Relaxed surfaces of TiNiZn2 (Fm-3m)

Miller indices refer to the conventional cell with roughly a = 6.0 Å. A slab's termination, or an adsorbate's site, needn't be the most stable one. Unless it was free, the lattice is the bulk crystal's, which may come from another functional.

A (100) slab (10 Ni, 10 Ti and 20 Zn atoms), relaxed in r2SCAN with the first 20 atoms held:
40
Lattice="4.2018 0 0 0 8.4036 0 0 0 29.5556" pbc="T T F"
Zn 2.101 0 11.807
Zn 0 2.101 11.807
Zn 2.101 4.202 11.807
Zn 0 6.303 11.807
Ti 0 0 13.292
Ni 2.101 2.101 13.292
Ti 0 4.202 13.292
Ni 2.101 6.303 13.292
Zn 2.101 0 14.778
Zn 0 2.101 14.778
Zn 2.101 4.202 14.778
Zn 0 6.303 14.778
Ni 0 0 16.263
Ti 2.101 2.101 16.263
Ni 0 4.202 16.263
Ti 2.101 6.303 16.263
Zn 2.101 0 17.749
Zn 0 2.101 17.749
Zn 2.101 4.202 17.749
Zn 0 6.303 17.749
Zn 2.101 1.241 7.557
Ni 2.101 6.933 7.816
Ti 0 8.214 8.309
Zn 0 5.592 8.441
Zn 0 2.491 8.533
Zn 2.101 4.195 8.879
Ti 2.101 6.621 10.015
Ti 2.101 1.865 10.12
Ni 0 4.137 10.419
Ni 0 0.032 10.527
Ni 2.101 2.136 19.03
Ni 2.101 6.237 19.136
Ti 0 3.966 19.434
Ti 0 0.314 19.54
Zn 0 6.293 20.678
Zn 2.101 4.584 21.021
Zn 2.101 7.688 21.115
Ti 2.101 1.904 21.248
Ni 0 0.622 21.739
Zn 0 3.335 21.996

A (100) slab (5 Ni, 5 Ti and 10 Zn atoms), relaxed in r2SCAN with the first 8 atoms held:
20
Lattice="4.2018 0 0 0 4.2018 0 0 0 28.0701" pbc="T T F"
Ni 0 0 11.807
Ti 2.101 2.101 11.807
Zn 2.101 0 13.292
Zn 0 2.101 13.292
Ti 0 0 14.778
Ni 2.101 2.101 14.778
Zn 2.101 0 16.263
Zn 0 2.101 16.263
Zn 2.101 0 7.316
Zn 0 2.101 7.316
Ti 0 0 8.86
Ni 2.101 2.101 8.861
Zn 2.101 0 10.338
Zn 0 2.101 10.338
Ni 0 0 17.709
Ti 2.101 2.101 17.766
Zn 2.101 0 19.237
Zn 0 2.101 19.237
Ni 2.101 2.101 20.419
Ti 0 0 20.769

A (311) slab (14 Ni, 14 Ti and 28 Zn atoms), relaxed in r2SCAN with the first 22 atoms held:
56
Lattice="7.2777 0 0 2.4259 8.0458 0 0 0 27.2416" pbc="T T F"
Zn 6.065 2.56 11.381
Zn 7.278 6.583 11.381
Ni 3.639 3.291 11.829
Ni 4.852 7.314 11.829
Zn 0 0 12.277
Zn 1.213 4.023 12.277
Ti 4.852 0.731 12.725
Ti 6.065 4.754 12.725
Zn 2.426 1.463 13.173
Zn 3.639 5.486 13.173
Ni 7.278 2.194 13.621
Ni 8.491 6.217 13.621
Zn 4.852 2.926 14.069
Zn 6.065 6.949 14.069
Ti 2.426 3.657 14.517
Ti 3.639 7.68 14.517
Zn 6.065 0.366 14.965
Zn 7.278 4.389 14.965
Ni 3.639 1.097 15.412
Ni 4.852 5.12 15.412
Zn 1.213 1.829 15.86
Zn 2.426 5.852 15.86
Ti 2.975 7.915 7.58
Zn 4.941 0.772 7.894
Zn 6.056 4.681 7.977
Zn 1.763 3.839 8.435
Zn 8.222 6.315 8.447
Ni 2.306 1.356 8.536
Ni 3.575 5.655 8.53
Zn 6.899 2.287 8.582
Ti 5.693 7.085 8.922
Ti 4.214 3.102 9.122
Zn 3.476 7.73 9.979
Ni 6.04 0.351 10.133
Ni 7.288 4.397 10.149
Zn 3.698 1.017 10.55
Zn 4.929 5.163 10.54
Ti 1.374 2.162 10.62
Ti 2.358 5.489 10.603
Ti 5.903 2.227 16.621
Ti 7.346 6.945 16.639
Zn 3.58 3.372 16.692
Zn 4.774 7.272 16.701
Ni 1.238 4.038 17.108
Ni 9.694 8.037 17.092
Zn 6.228 4.705 17.263
Ti 3.064 1.287 18.119
Ti 4.011 5.349 18.319
Zn 7.657 2.102 18.659
Ni 4.971 3.032 18.706
Ni 6.129 6.78 18.711
Zn 5.515 0.55 18.807
Zn 8.759 6.12 18.794
Zn 2.337 3.617 19.347
Zn 3.647 7.753 19.265
Ti 6.728 4.52 19.662

A (211) slab (9 Ni, 9 Ti and 18 Zn atoms), relaxed in r2SCAN with the first 12 atoms held:
36
Lattice="4.2018 0 0 0 10.2923 0 0 0 24.4037" pbc="T T F"
Ni 2.101 1.715 10.989
Zn 2.101 4.288 10.989
Ti 2.101 6.862 10.989
Zn 2.101 9.435 10.989
Zn 0 0.858 12.202
Ti 0 3.431 12.202
Zn 0 6.004 12.202
Ni 0 8.577 12.202
Ti 2.101 0 13.415
Zn 2.101 2.573 13.415
Ni 2.101 5.146 13.415
Zn 2.101 7.719 13.415
Zn 0 9.247 7.35
Zn 0 4.064 7.562
Zn 2.101 0.141 7.727
Ni 0 1.534 7.731
Ti 0 6.712 7.729
Ti 2.101 2.658 8.429
Ni 2.101 8.038 8.442
Zn 2.101 5.428 8.526
Ti 0 0.31 9.657
Zn 0 2.849 9.866
Ni 0 5.327 9.89
Zn 0 7.952 9.895
Ni 0 1.534 14.514
Zn 0 4.013 14.538
Zn 0 9.202 14.509
Ti 0 6.552 14.747
Zn 2.101 1.433 15.878
Ti 2.101 4.204 15.975
Ni 2.101 9.116 15.962
Ti 0 0.15 16.675
Ni 0 5.328 16.673
Zn 2.101 6.72 16.677
Zn 0 2.797 16.841
Zn 0 7.906 17.054

A (110) slab (7 Ni, 7 Ti and 14 Zn atoms), relaxed in r2SCAN with the first 12 atoms held:
28
Lattice="4.2018 0 0 0 5.9423 0 0 0 27.3054" pbc="T T F"
Ti 0 0 11.552
Zn 2.101 1.486 11.552
Ni 0 2.971 11.552
Zn 2.101 4.457 11.552
Ni 2.101 0 13.653
Zn 0 1.486 13.653
Ti 2.101 2.971 13.653
Zn 0 4.457 13.653
Ti 0 0 15.754
Zn 2.101 1.486 15.754
Ni 0 2.971 15.754
Zn 2.101 4.457 15.754
Zn 2.101 1.559 7.013
Zn 2.101 4.383 7.013
Ti 0 0 7.455
Ni 0 2.971 7.592
Ti 2.101 2.971 9.206
Ni 2.101 0 9.485
Zn 0 1.475 9.535
Zn 0 4.467 9.535
Ni 2.101 0 17.821
Zn 0 1.475 17.77
Zn 0 4.467 17.77
Ti 2.101 2.971 18.1
Ni 0 2.971 19.714
Ti 0 0 19.851
Zn 2.101 1.559 20.292
Zn 2.101 4.383 20.292
